Relaxed structures: amorphous Ge18Sb18Se64

A learned potential made each cell by melting and quenching, and DFT then relaxed it at 0 K.

A cell of the glass, with its volume free (Ge18Sb18Se64), relaxed in r2SCAN+rVV10:
100
Lattice="14.6326 0 0 0 14.6326 0 0 0 14.6326" pbc="T T T"
Ge 13.945 6.689 0.276
Se 6.075 1.286 0.489
Ge 3.804 0.816 0.625
Se 10.081 10.971 0.715
Se 6.776 8.501 0.759
Ge 14.027 9.789 0.795
Se 11.61 14.5 0.9
Se 12.302 8.162 1.149
Ge 5.467 10.392 1.337
Sb 9.297 13.426 1.383
Se 0.212 5.015 1.729
Se 3.324 13.434 1.818
Se 2.492 2.337 1.944
Ge 8.431 9.749 1.89
Se 7.43 4.834 2.064
Se 11.208 4.704 2.287
Se 3.428 9.768 2.345
Se 0.092 10.798 2.818
Sb 6.195 2.56 2.886
Se 6.955 11.31 2.99
Se 9.56 8.131 3.203
Se 8.602 1.629 3.282
Ge 2.581 0.432 3.369
Ge 13.204 4.905 3.47
Sb 9.106 4.13 3.941
Sb 12.332 10.699 3.937
Sb 1.355 7.045 4.144
Se 13.897 2.795 4.365
Se 5.718 7.315 4.406
Se 11.587 13.178 4.384
Se 0.686 14.442 4.632
Sb 4.517 9.594 4.742
Se 13.468 6.864 4.835
Se 4.345 0.657 4.937
Ge 7.936 8.021 4.911
Se 4.393 12.953 5.209
Se 6.41 4.115 5.417
Se 2.159 5.073 5.633
Sb 1.814 12.276 5.584
Se 2.345 8.799 5.926
Se 7.866 10.079 6.091
Ge 0.364 3.67 6.292
Se 13.304 10.707 6.358
Se 9.054 6.731 6.581
Ge 12.165 12.79 6.665
Se 8.873 1.247 7.006
Ge 7.037 2.828 7.212
Se 1.765 2.072 7.374
Se 12.946 3.999 7.448
Se 13.366 14.473 7.793
Se 5.396 1.204 7.864
Ge 8.12 8.5 7.872
Se 6.773 12.347 8.014
Se 10.289 12.662 8.117
Se 1.76 12.808 8.16
Ge 7.335 0 8.316
Se 5.879 8.01 8.549
Sb 3.621 11.06 8.564
Se 7.392 4.4 8.95
Se 13.245 7.587 8.853
Sb 11.258 0.081 9.402
Ge 1.87 3.187 9.489
Se 1.367 5.481 9.453
Sb 13.434 5.117 9.749
Se 9.298 9.243 9.786
Se 12.935 10.983 9.764
Se 2.332 9.302 9.923
Ge 11.729 8.947 10.026
Se 4.082 2.911 10.259
Se 10.295 5.652 10.379
Sb 9.177 3.234 10.464
Se 7.964 0.043 10.594
Sb 7.268 12.11 10.58
Se 0.308 1.798 10.683
Se 4.554 12.393 10.804
Sb 6.448 7.038 10.921
Sb 0.193 10.198 11.387
Se 1.161 12.605 11.419
Se 4.006 6.608 11.693
Se 11.896 13.479 11.658
Se 6.527 9.408 12.015
Se 7.491 3.445 12.388
Se 11.508 8.719 12.384
Sb 4.142 10.325 12.435
Sb 4.234 4.139 12.542
Ge 11.123 6.359 12.503
Se 11.236 2.55 12.799
Se 3.207 0.506 12.949
Ge 1.235 1.872 12.854
Se 13.299 5.436 12.972
Ge 10.868 0.237 13.292
Se 1.76 4.12 13.416
Se 8.584 14.277 13.654
Se 13.335 11.475 13.9
Sb 0.938 12.994 14
Se 14.354 0.707 14.244
Se 9.547 6.044 14.198
Se 5.274 11.974 14.206
Sb 9.212 3.418 14.373
Se 1.05 8.308 14.53

A cell of the glass, with its volume free (Ge18Sb18Se64), relaxed in r2SCAN+rVV10:
100
Lattice="14.4838 0 0 0 14.4838 0 0 0 14.4838" pbc="T T T"
Ge 12.909 5.919 0.05
Sb 13.062 13.26 0.121
Se 2.957 13.356 0.295
Se 7.621 14.35 0.628
Ge 8.463 6.759 0.742
Se 0.958 2.163 0.785
Se 10.82 12.019 0.753
Ge 10.829 3.849 0.857
Se 8.495 4.337 0.99
Se 3.837 4.425 1.114
Sb 3.544 1.668 1.209
Se 6.117 7.04 1.243
Ge 5.024 9.191 1.19
Se 11.022 1.517 1.33
Ge 1.483 4.427 1.282
Se 6.236 11.112 1.8
Sb 0.518 10.85 1.902
Se 12.198 5.254 2.218
Se 9.733 8.06 2.184
Se 3.182 8.3 2.518
Se 14.147 13.255 2.495
Se 12.834 9.532 2.682
Ge 7.761 9.02 3.294
Se 6.585 1.81 3.376
Sb 7.533 13.811 3.393
Se 1.043 5.3 3.458
Ge 10.923 1.625 3.68
Sb 3.596 5.366 3.939
Se 9.745 3.601 4.131
Sb 11.724 11.433 4.119
Se 3.908 13.77 4.143
Se 13.2 1.781 4.356
Se 9.199 10.722 4.476
Se 9.879 14.196 4.558
Ge 4.848 1.377 4.926
Se 3.014 2.871 4.899
Ge 3.149 8.938 4.877
Se 6.826 7.376 5.059
Se 10.524 6.878 5.308
Se 1.338 10.402 5.285
Sb 13.982 8.551 5.482
Se 5.097 10.161 5.507
Ge 4.628 12.444 5.994
Se 2.809 6.958 6.074
Ge 10.224 3.701 6.441
Se 6.89 13.04 6.358
Se 12.496 10.431 6.456
Ge 8.478 6.787 6.551
Ge 13.032 1.687 6.711
Se 11.796 5.49 6.744
Se 8.022 4.428 7.011
Se 5.746 1.374 7.128
Se 14.353 3.553 7.343
Sb 7.833 10.519 7.255
Se 13.933 14.082 7.328
Se 2.852 13.22 7.38
Se 10.827 1.753 7.605
Se 14.368 7.674 7.99
Sb 4.251 3.244 8.062
Se 9.818 11.731 8.438
Se 8.562 7.947 8.613
Sb 11.468 8.061 8.617
Se 2.617 1.661 9.4
Se 4.598 6.464 9.421
Sb 0.343 9.855 9.407
Se 3.02 9.901 9.41
Ge 0.652 2.989 9.516
Se 6.4 10.995 9.479
Ge 2.916 12.259 9.549
Se 7.999 0.149 9.625
Sb 13.192 13.915 9.798
Sb 7.604 4.954 9.918
Se 5.935 2.982 10.143
Ge 8.223 12.36 10.131
Se 0.885 5.14 10.437
Se 11.807 6.234 10.47
Se 11.629 9.868 10.567
Se 13.54 1.785 10.812
Se 9.545 3.432 10.802
Se 0.834 12.662 10.766
Se 4.45 13.329 11.045
Sb 3.377 4.89 11.21
Sb 5.394 7.916 11.456
Se 0.508 8.439 11.577
Ge 12.649 8.072 11.714
Sb 8.188 1.501 11.83
Se 6.945 5.924 12.444
Se 8.398 11.608 12.401
Sb 2.705 0.222 12.464
Se 10.496 0.422 12.566
Se 3.424 6.959 12.79
Se 9 7.078 12.921
Se 4.554 1.853 13.286
Se 11.946 4.161 13.271
Se 4.018 9.983 13.677
Se 14.293 11.117 13.881
Ge 9.356 13.281 13.871
Se 11.923 8.026 13.978
Sb 5.329 12.298 14.061
Se 0.746 6.147 14.27

A cell of the glass, with its volume free (Ge18Sb18Se64), relaxed in r2SCAN+rVV10:
100
Lattice="14.5365 0 0 0 14.5365 0 0 0 14.5365" pbc="T T T"
Se 11.302 11.919 0.006
Ge 2.723 10.787 0.079
Se 10.165 6.541 0.166
Se 5.877 6.864 0.438
Se 4.029 14.339 0.359
Sb 13.884 9.547 0.487
Sb 6.299 11.726 0.527
Se 8.002 9.73 0.612
Sb 7.921 5.365 1.036
Ge 4.722 1.859 1.31
Se 0.658 2.182 1.404
Sb 13.999 4.622 1.613
Se 10.977 2.467 1.773
Se 8.729 13.638 1.851
Se 6.961 1.949 2.015
Sb 4.16 5.645 2.024
Se 13.6 7.6 2.336
Se 3.442 10.993 2.332
Ge 10.654 12.335 2.27
Ge 3.534 13.366 2.477
Ge 8.36 9.382 2.908
Se 3.258 7.925 3.012
Se 1.353 13.989 3.172
Se 3.594 2.353 3.337
Se 12.354 13.629 3.359
Se 9.019 7.206 3.54
Ge 1.083 7.21 3.56
Ge 11.209 1.146 3.723
Se 1.015 4.872 3.733
Se 10.368 10.461 3.658
Se 5.899 5.109 3.911
Se 5.269 13.507 4.114
Se 6.36 9.616 4.165
Sb 5.859 1.555 4.363
Se 9.151 0.859 4.871
Se 1.423 12.444 4.927
Sb 6.928 7.226 5.133
Se 12.431 2.427 5.313
Se 12.29 6.571 5.389
Se 0.962 8.632 5.546
Se 9.136 4.546 5.808
Se 3.728 6.241 6.072
Se 12.836 10.711 6.285
Ge 13.269 8.396 6.531
Sb 2.868 13.733 6.628
Se 0.92 1.031 6.769
Sb 10.271 2.343 6.771
Se 9.034 11.569 6.835
Ge 10.56 6.067 6.95
Se 0.56 4.758 7.198
Se 9.575 8.246 7.226
Se 4.219 2.708 7.423
Se 11.997 13.824 7.733
Ge 11.208 11.593 7.806
Ge 4.635 4.968 7.864
Sb 2.293 7.43 7.894
Se 1.903 11.761 8.013
Se 5.711 13.003 8.15
Se 4.401 9.065 8.251
Se 6.802 5.765 8.426
Sb 1.727 2.754 8.514
Se 11.374 4.71 8.731
Se 13.432 7.954 8.848
Ge 7.754 12.101 8.793
Ge 13.595 5.57 8.856
Sb 7.252 1.09 9.165
Sb 14.151 14.057 9.245
Ge 9.602 8.931 9.527
Se 13.184 2.051 9.572
Se 3.462 5.689 9.861
Sb 5.534 7.494 9.96
Se 11.263 10.6 9.965
Sb 3.646 11.554 9.974
Se 8.891 13.762 10.034
Se 8.872 2.969 10.143
Se 7.534 10.012 10.078
Se 9.837 7.109 10.982
Se 14.371 5.39 11.069
Se 1.547 10.222 11.06
Se 2.662 13.796 11.058
Se 5.679 1.529 11.191
Sb 6.863 3.837 11.528
Se 13.302 13.072 11.544
Ge 13.912 3.094 11.574
Ge 0.994 12.333 11.919
Se 1.376 2.004 12.169
Se 10.12 0.685 12.93
Se 7.489 12.58 12.917
Se 12.904 8.263 13.011
Sb 10.29 8.579 13.144
Se 12.303 3.435 13.259
Se 4.646 10.701 13.253
Se 7.98 3.406 13.808
Se 4.234 3.34 14.077
Ge 9.384 13.334 14.072
Ge 1.832 3.192 14.174
Se 1.157 5.442 14.299
Se 1.673 8.708 14.332
Se 1.028 12.44 14.302
Sb 12.21 1.095 14.432

A cell of the glass, with its volume free (Ge18Sb18Se64), relaxed in r2SCAN+rVV10:
100
Lattice="14.537 0 0 0 14.537 0 0 0 14.537" pbc="T T T"
Sb 10.855 12.746 0.101
Ge 5.29 1.004 0.339
Se 3.089 11.893 0.303
Se 14.129 2.265 0.444
Se 7.279 2.373 0.395
Sb 1.374 0.302 0.532
Se 12.216 9.53 0.482
Ge 0.242 6.6 0.835
Se 8.05 8.405 0.786
Sb 5.651 11.942 0.935
Se 1.799 4.891 1.067
Se 13.973 12.881 1.093
Se 12.671 5.569 1.208
Se 10.766 0.341 1.616
Se 5.404 5.498 2.126
Ge 6.844 3.654 2.333
Se 5.333 14.201 2.319
Se 0.57 8.203 2.598
Se 8.673 11.512 2.648
Ge 12.932 9.161 2.676
Se 5.134 10.123 2.814
Se 8.941 4.674 2.96
Se 2.432 1.914 3.153
Se 11.005 7.91 3.346
Ge 14.488 12.564 3.364
Se 2.312 12.434 3.719
Sb 8.296 13.78 3.927
Ge 7.006 10.662 4.139
Se 13.078 10.892 4.302
Se 6.525 2.397 4.39
Ge 1.947 0.063 4.62
Se 2.403 3.67 4.725
Ge 8.613 3.402 4.916
Se 14.101 14.398 4.882
Se 10.632 2.175 4.963
Sb 11.476 6.034 5.184
Se 7.796 8.848 5.437
Se 6.468 12.617 5.411
Sb 14.476 3.545 5.524
Se 10.286 13.069 5.518
Ge 10.291 9.513 5.591
Se 14.033 6.085 5.691
Sb 4.422 8.642 6.093
Se 1.752 8.863 6.135
Se 4.416 6.037 6.323
Se 3.383 0.543 6.417
Ge 10.318 0.559 6.685
Se 8.49 4.774 6.87
Se 10.885 7.619 7.057
Se 8.134 0.777 7.671
Se 1.037 3.318 7.914
Ge 1.618 10.203 8.03
Se 5.27 3.174 8.098
Se 12.132 0.35 8.157
Ge 7.663 3.032 8.236
Se 10.41 11.013 8.188
Se 3.411 11.704 8.186
Sb 7.721 10.613 8.33
Se 13.994 11.13 8.302
Sb 2.16 14.001 8.379
Sb 5.653 6.191 8.604
Se 4.995 8.849 8.596
Sb 1.761 6.272 8.747
Se 11.611 4.133 8.848
Ge 13.833 3.751 9.518
Se 8.318 8.485 9.746
Se 4.335 14.418 9.731
Sb 11.2 1.81 10.112
Se 1.66 8.809 10.052
Ge 10.404 9.549 10.058
Se 7.502 12.549 10.169
Se 3.729 5.762 10.334
Se 12.311 8.091 10.259
Ge 13.967 9.759 10.281
Sb 4.489 2.374 10.516
Se 8.153 3.695 10.45
Se 0.213 5.561 10.706
Se 13.651 1.932 11.003
Se 6.937 1.87 11.362
Se 14.116 11.292 12.041
Se 10.264 10.497 12.247
Ge 8.143 11.556 12.192
Sb 3.37 12.73 12.383
Se 6.083 10.277 12.467
Se 1.404 14.386 12.516
Se 6.735 6.349 12.593
Se 10.442 6.642 12.623
Se 12.131 14.128 12.787
Se 5.567 14.122 12.939
Sb 12.372 5.013 13.215
Se 0.363 7.584 13.221
Se 10.66 3.099 13.566
Ge 6.211 8.33 13.836
Se 8.439 13.295 13.789
Sb 0.161 9.997 14.276
Ge 12.044 1.325 14.399
Se 3.464 2.339 14.383
Sb 4.095 5.396 14.386
Sb 8.637 6.037 14.353
Se 3.969 8.06 14.531

A cell of the glass, with its volume free (Ge18Sb18Se64), relaxed in r2SCAN+rVV10:
100
Lattice="14.7236 0 0 0 14.7236 0 0 0 14.7236" pbc="T T T"
Se 12.705 4.959 0.091
Se 4.906 13.478 0.608
Ge 5.391 5.55 0.932
Sb 7.04 0.137 1.083
Se 3.784 7.287 1.374
Se 1.395 12.588 1.428
Se 7.519 6.453 1.512
Sb 0.135 0.171 1.575
Se 10.641 1.151 1.667
Se 2.431 1.36 1.795
Sb 10.421 11.042 1.849
Se 5.051 3.505 1.964
Sb 1.904 3.829 2.386
Se 12.738 12.037 2.566
Se 10.929 5.509 2.692
Sb 3.557 13.107 2.852
Se 14.143 3.242 3.112
Se 4.017 10.541 3.214
Sb 13.443 5.769 3.255
Se 0.151 9.051 3.442
Se 8.907 12.554 3.39
Se 10.834 9.095 3.529
Ge 10.147 14.536 3.603
Ge 12.86 10.191 4.038
Sb 9.425 4.176 4.294
Sb 6.53 7.11 4.595
Se 12.225 -0.001 4.818
Se 7.437 9.576 4.821
Sb 1.244 0.239 5.123
Ge 5.441 10.839 5.08
Se 8.763 0.916 5.207
Se 5.887 13.191 5.266
Se 3.535 1.43 5.373
Ge 14.617 8.327 5.697
Se 8.576 6.122 5.805
Se 13.413 6.269 5.851
Se 11.239 3.694 6.083
Ge 10.873 1.379 6.262
Se 1.954 12.753 6.314
Se 2.333 4.772 6.375
Se 13.25 10.183 6.379
Se 10.486 12.276 6.456
Se 1.977 8.403 6.775
Se 5.372 7.416 6.924
Ge 4.227 12.946 6.996
Se 0.192 1.558 7.086
Se 4.561 10.613 7.325
Se 5.756 3.415 7.383
Ge 4.376 5.367 7.456
Sb 2.629 2.396 7.604
Se 9.918 8.722 7.569
Sb 12.435 13.243 7.926
Ge 9.937 11.047 8.369
Se 11.199 0.781 8.497
Sb 1.365 6.671 8.615
Se 4.857 14.501 8.695
Se 7.782 11.523 9.189
Se 12.977 8.495 9.448
Sb 7.355 8.991 9.39
Se 10.903 5.334 9.46
Ge 10.738 7.696 9.543
Se 3.639 5.932 9.624
Ge 6.337 3.495 9.736
Se 11.523 11.838 9.928
Se 8.438 2.438 10.077
Se 2.466 11.763 10.143
Se 7.014 5.752 10.193
Se 1.639 8.57 10.604
Se 14.035 14.264 10.621
Ge 9.029 4.641 10.746
Ge 4.096 13.363 10.669
Se 4.564 2.561 10.926
Se 5.319 8.9 11.146
Se 9.342 8.614 11.208
Ge 14.29 7.817 11.275
Se 14.458 5.44 11.517
Se 6.002 12.682 11.962
Se 2.854 0.084 12.079
Sb 1.11 12.916 12.086
Ge 13.023 0.037 12.7
Se 11.038 1.329 12.698
Ge 5.469 10.537 12.83
Se 9.356 4.708 13.1
Sb 11.336 6.395 13.056
Se 5.46 5.235 13.298
Se 13.68 8.886 13.347
Se 7.121 1.559 13.615
Sb 3.214 7.792 13.58
Sb 4.839 2.711 13.659
Se 0.161 1 13.793
Ge 0.041 5.466 13.863
Sb 7.842 7.599 13.88
Se 3.318 10.386 13.913
Se 12.242 12.929 14.022
Se 1.849 4.164 14.427
Se 8.545 13.224 14.373
Ge 10.484 14.503 14.437
Se 7.135 10.087 14.473
Se 0.607 7.785 14.629
Se 10.27 8.06 14.718

A cell of the glass, with its volume free (Ge18Sb18Se64), relaxed in r2SCAN+rVV10:
100
Lattice="14.6009 0 0 0 14.6009 0 0 0 14.6009" pbc="T T T"
Ge 0.765 6.458 0.031
Se 0.323 4.145 0.143
Se 7.994 7.165 0.148
Sb 8.619 10.804 0.133
Se 13.64 7.984 0.254
Ge 8.465 4.875 0.413
Se 8.551 0.78 0.623
Se 10.813 4.341 0.641
Se 10.903 9.651 0.666
Se 2.146 0.769 0.863
Sb 2.788 3.967 0.923
Se 5.123 13.226 0.913
Se 1.967 11.508 1.283
Se 2.744 6.626 1.37
Sb 13.895 11.25 1.382
Se 5.532 9.671 1.545
Se 6.702 4.188 1.82
Sb 11.902 7.684 2.387
Se 8.565 12.103 2.421
Ge 6.215 11.804 2.475
Sb 6.927 7.76 2.607
Sb 7.424 1.897 2.701
Se 13.143 2.107 2.738
Ge 11.644 3.926 2.836
Sb 3.49 13.818 2.826
Se 13.449 13.222 3.044
Se 4.66 1.689 3.108
Se 13.172 5.638 3.375
Se 8.869 9.122 3.691
Se 12.931 9.469 3.859
Se 9.861 7.026 4.029
Se 9.724 3.572 4.253
Se 5.282 12.359 4.503
Se 1.808 9.443 4.769
Se 4.863 7.12 4.954
Ge 13.354 1.883 5.091
Se 13.475 12.132 5.141
Se 0.916 0.805 5.24
Se 8.182 0.172 5.345
Se 6.561 3.72 5.714
Sb 4.779 1.842 5.782
Se 11.79 0.342 5.901
Ge 9.896 1.756 5.863
Sb 14.494 8.091 5.884
Se 2.873 3.584 6.026
Ge 3.353 8.39 6.26
Se 13.166 3.925 6.361
Ge 0.55 13.308 6.372
Se 2.723 12.413 6.481
Se 7.825 11.223 6.644
Sb 10.458 10.998 6.735
Sb 5.105 5.41 7.074
Ge 8.251 13.422 7.366
Se 1.925 7.077 7.549
Ge 1.338 2.333 7.633
Se 13.718 10.046 7.59
Se 4.751 9.705 7.817
Se 9.568 2.818 7.95
Se 7.317 6.606 7.96
Ge 11.862 3.277 8.321
Se 10.392 13.162 8.337
Se 10.111 9.022 8.385
Se 6.701 0.103 8.606
Se 3.28 0.949 8.634
Se 0.032 13.358 8.686
Se 13.476 6.658 8.818
Ge 12.376 8.739 9.048
Sb 2.581 12.968 9.027
Se 12.978 1.544 9.433
Se 5.62 3.621 9.552
Se 1.503 4.148 9.789
Ge 11.965 5.173 9.901
Ge 3.75 9.046 9.854
Se 1.546 9.902 10.01
Se 3.957 6.646 10.224
Sb 6.622 5.854 10.278
Se 10.036 6.375 10.413
Ge 7.415 14.26 10.83
Ge 14.331 2.901 10.866
Sb 3.19 2.456 10.975
Sb 9.875 11.299 11.184
Se 7.32 11.951 11.191
Se 12.602 9.428 11.349
Se 9.424 0.766 11.462
Se 4.653 9.895 11.906
Se 12.884 4.439 11.959
Se 8.734 9.108 12.023
Se 0.905 1.405 12.154
Se 5.919 0.734 12.351
Se 1.45 7.073 12.434
Se 2.683 13.022 12.4
Sb 2.156 10.466 12.527
Sb 10.91 7.768 12.557
Se 8.214 4.027 12.801
Sb 3.954 6.806 12.991
Ge 7.979 1.696 13.129
Se 4.123 4.154 13.251
Se 10.415 12.282 13.594
Se 13.756 13.092 14.057
Ge 1.464 13.39 14.432
